Relaxed structures from a DFT study of the reaction AsH3(g) → AsH2* + H* (dissociative adsorption) at the two atoms of one dimer (bare Si and bare Si) on clean Si(001)-2×1, with one As atom in the nearest like top site that isn't bonded to the site

They can include metastable forms and reference structures, such as a clean host or a free molecule. Learned potentials proposed many of the starting structures, and made any amorphous part.

A slab (As2H35Si111, net moment 1 μB), relaxed in r2SCAN+rVV10 with the first 64 atoms held:
148
Lattice="15.3748 0 0 0 15.3748 0 0 0 25" pbc="T T F"
H 1.922 0.789 6
H 5.766 0.789 6
H 9.609 0.789 6
H 13.453 0.789 6
H 1.922 3.055 6
H 5.766 3.055 6
H 9.609 3.055 6
H 13.453 3.055 6
H 1.922 4.633 6
H 5.766 4.633 6
H 9.609 4.633 6
H 13.453 4.633 6
H 1.922 6.899 6
H 5.766 6.899 6
H 9.609 6.899 6
H 13.453 6.899 6
H 1.922 8.476 6
H 5.766 8.476 6
H 9.609 8.476 6
H 13.453 8.476 6
H 1.922 10.742 6
H 5.766 10.742 6
H 9.609 10.742 6
H 13.453 10.742 6
H 1.922 12.32 6
H 5.766 12.32 6
H 9.609 12.32 6
H 13.453 12.32 6
H 1.922 14.586 6
H 5.766 14.586 6
H 9.609 14.586 6
H 13.453 14.586 6
Si 1.922 1.922 6.968
Si 5.766 1.922 6.968
Si 9.609 1.922 6.968
Si 13.453 1.922 6.968
Si 1.922 5.766 6.968
Si 5.766 5.766 6.968
Si 9.609 5.766 6.968
Si 13.453 5.766 6.968
Si 1.922 9.609 6.968
Si 5.766 9.609 6.968
Si 9.609 9.609 6.968
Si 13.453 9.609 6.968
Si 1.922 13.453 6.968
Si 5.766 13.453 6.968
Si 9.609 13.453 6.968
Si 13.453 13.453 6.968
Si 0 1.922 8.327
Si 3.844 1.922 8.327
Si 7.687 1.922 8.327
Si 11.531 1.922 8.327
Si 0 5.766 8.327
Si 3.844 5.766 8.327
Si 7.687 5.766 8.327
Si 11.531 5.766 8.327
Si 0 9.609 8.327
Si 3.844 9.609 8.327
Si 7.687 9.609 8.327
Si 11.531 9.609 8.327
Si 0 13.453 8.327
Si 3.844 13.453 8.327
Si 7.687 13.453 8.327
Si 11.531 13.453 8.327
Si 3.867 0.001 9.688
Si 7.636 0.001 9.688
Si 11.549 0 9.685
Si 15.313 -0.002 9.683
Si 3.905 3.844 9.679
Si 7.662 3.844 9.678
Si 11.59 3.844 9.676
Si 15.358 3.844 9.686
Si 3.867 7.686 9.688
Si 7.636 7.687 9.688
Si 11.549 7.687 9.685
Si 15.313 7.689 9.683
Si 3.906 11.531 9.677
Si 7.672 11.531 9.682
Si 11.593 11.531 9.68
Si 15.352 11.531 9.687
Si 1.894 -0.001 10.941
Si 1.953 3.844 10.941
Si 9.632 3.844 10.924
Si 1.894 7.688 10.941
Si 1.951 11.531 10.935
Si 9.64 11.531 10.938
Si 9.593 7.689 10.956
Si 9.593 15.373 10.957
Si 5.747 0.008 11.147
Si 5.785 3.844 11.137
Si 13.473 3.844 11.135
Si 5.746 7.679 11.147
Si 13.424 7.698 11.141
Si 5.79 11.531 11.132
Si 13.474 11.531 11.147
Si 13.424 15.365 11.141
Si 1.922 1.921 12.269
Si 9.578 1.936 12.251
Si 1.922 5.766 12.269
Si 9.579 5.752 12.251
Si 1.918 9.614 12.266
Si 9.61 9.613 12.267
Si 1.918 13.449 12.266
Si 9.61 13.449 12.268
Si 13.459 1.921 12.538
Si 13.459 5.767 12.538
Si 5.766 9.611 12.539
Si 5.766 13.451 12.539
Si 5.776 1.934 12.559
Si 5.776 5.754 12.559
Si 13.431 9.614 12.564
Si 13.431 13.449 12.563
Si 0.105 1.811 13.804
Si 7.823 1.906 13.786
Si 11.412 1.945 13.761
Si 3.741 2.034 13.803
Si 3.742 5.655 13.803
Si 11.412 5.744 13.761
Si 7.824 5.781 13.786
Si 0.105 5.874 13.803
Si 0.099 9.505 13.802
Si 7.805 9.521 13.76
Si 3.74 9.716 13.794
Si 11.401 9.75 13.829
Si 3.74 13.348 13.794
Si 11.402 13.313 13.83
Si 7.805 13.541 13.761
Si 0.099 13.555 13.802
Si 2.855 0.003 14.529
Si 0.984 3.843 14.538
Si 2.855 7.686 14.529
Si 10.481 7.735 14.525
Si 0.983 11.53 14.55
Si 10.483 15.329 14.526
Si 8.546 11.531 14.766
Si 10.639 3.844 14.907
Si 8.266 0.023 15.181
As 8.233 3.844 15.188
Si 8.265 7.665 15.182
Si 3.206 3.845 15.261
Si 0.632 7.69 15.258
Si 3.223 11.532 15.258
Si 10.899 11.532 15.346
Si 0.632 15.37 15.258
H 5.822 11.535 16.692
As 7.324 11.528 16.852
H 7.525 10.361 17.77
H 7.535 12.68 17.786
